Relaxed surfaces of CdBi2O4 (I4/mmm)

Miller indices refer to the conventional cell with roughly a = 3.8 Å, c = 15.2 Å. A slab's termination, or an adsorbate's site, needn't be the most stable one. Unless it was free, the lattice is the bulk crystal's, which may come from another functional.

A (001) slab (2 Bi, 1 Cd and 4 O atoms), relaxed in r2SCAN:
7
Lattice="3.8657 0 0 0 3.8657 0 0 0 19.318" pbc="T T F"
Bi 0 0 7.228
O 1.933 0 8.206
O 0 1.933 8.206
Cd 1.933 1.933 9.659
O 1.933 0 11.112
O 0 1.933 11.112
Bi 0 0 12.09

A (001) slab with H added as an adsorbate (4 Bi, 2 Cd, 1 H and 8 O atoms, net moment 0.6 μB), relaxed in r2SCAN with the first 8 atoms held:
15
Lattice="3.8657 3.8657 0 -3.8657 3.8657 0 0 0 19.318" pbc="T T F"
Bi 0 0 5.978
Bi 0 3.866 5.978
O 0 1.933 6.956
O -1.933 3.866 6.956
O 1.933 3.866 6.956
O 0 5.799 6.956
Cd -1.933 1.933 8.409
Cd 1.933 1.933 8.409
O -0.037 5.773 9.795
H -0.36 1.91 10.077
O -1.606 3.473 10.12
O 2.258 4.198 10.09
O 0.597 1.904 10.265
Bi -3.567 3.591 11.057
Bi 0.31 4.092 11.055

A (001) slab (4 Bi, 2 Cd and 8 O atoms), relaxed in r2SCAN with the first 8 atoms held:
14
Lattice="3.8657 3.8657 0 -3.8657 3.8657 0 0 0 19.318" pbc="T T F"
Bi 0 0 5.978
Bi 0 3.866 5.978
O 0 1.933 6.956
O -1.933 3.866 6.956
O 1.933 3.866 6.956
O 0 5.799 6.956
Cd -1.933 1.933 8.409
Cd 1.933 1.933 8.409
O 0.144 1.933 9.882
O -1.935 3.719 9.885
O 1.931 4.012 9.885
O -0.149 5.798 9.887
Bi -0.003 3.865 10.852
Bi 3.863 3.866 10.853

A (001) slab (4 Bi, 2 Cd and 8 O atoms), relaxed in HSE06+D4 with the first 8 atoms held:
14
Lattice="3.8657 3.8657 0 -3.8657 3.8657 0 0 0 19.318" pbc="T T F"
Bi 0 0 5.978
Bi 0 3.866 5.978
O 0 1.933 6.956
O -1.933 3.866 6.956
O 1.933 3.866 6.956
O 0 5.799 6.956
Cd -1.933 1.933 8.409
Cd 1.933 1.933 8.409
O 0 1.933 9.858
O -1.933 3.866 9.858
O 1.933 3.866 9.858
O 0 5.799 9.858
Bi 0 0 10.806
Bi 0 3.866 10.806

A (001) slab with H added as an adsorbate (4 Bi, 2 Cd, 1 H and 8 O atoms), relaxed in HSE06+D4 with the first 8 atoms held:
15
Lattice="3.8657 3.8657 0 -3.8657 3.8657 0 0 0 19.318" pbc="T T F"
Bi 0 0 5.978
Bi 0 3.866 5.978
O 0 1.933 6.956
O -1.933 3.866 6.956
O 1.933 3.866 6.956
O 0 5.799 6.956
Cd -1.933 1.933 8.409
Cd 1.933 1.933 8.409
O -0.037 5.774 9.791
H -0.366 1.911 10.063
O -1.604 3.478 10.106
O 2.26 4.195 10.079
O 0.587 1.906 10.255
Bi -3.565 3.602 11.012
Bi 0.311 4.083 11.01
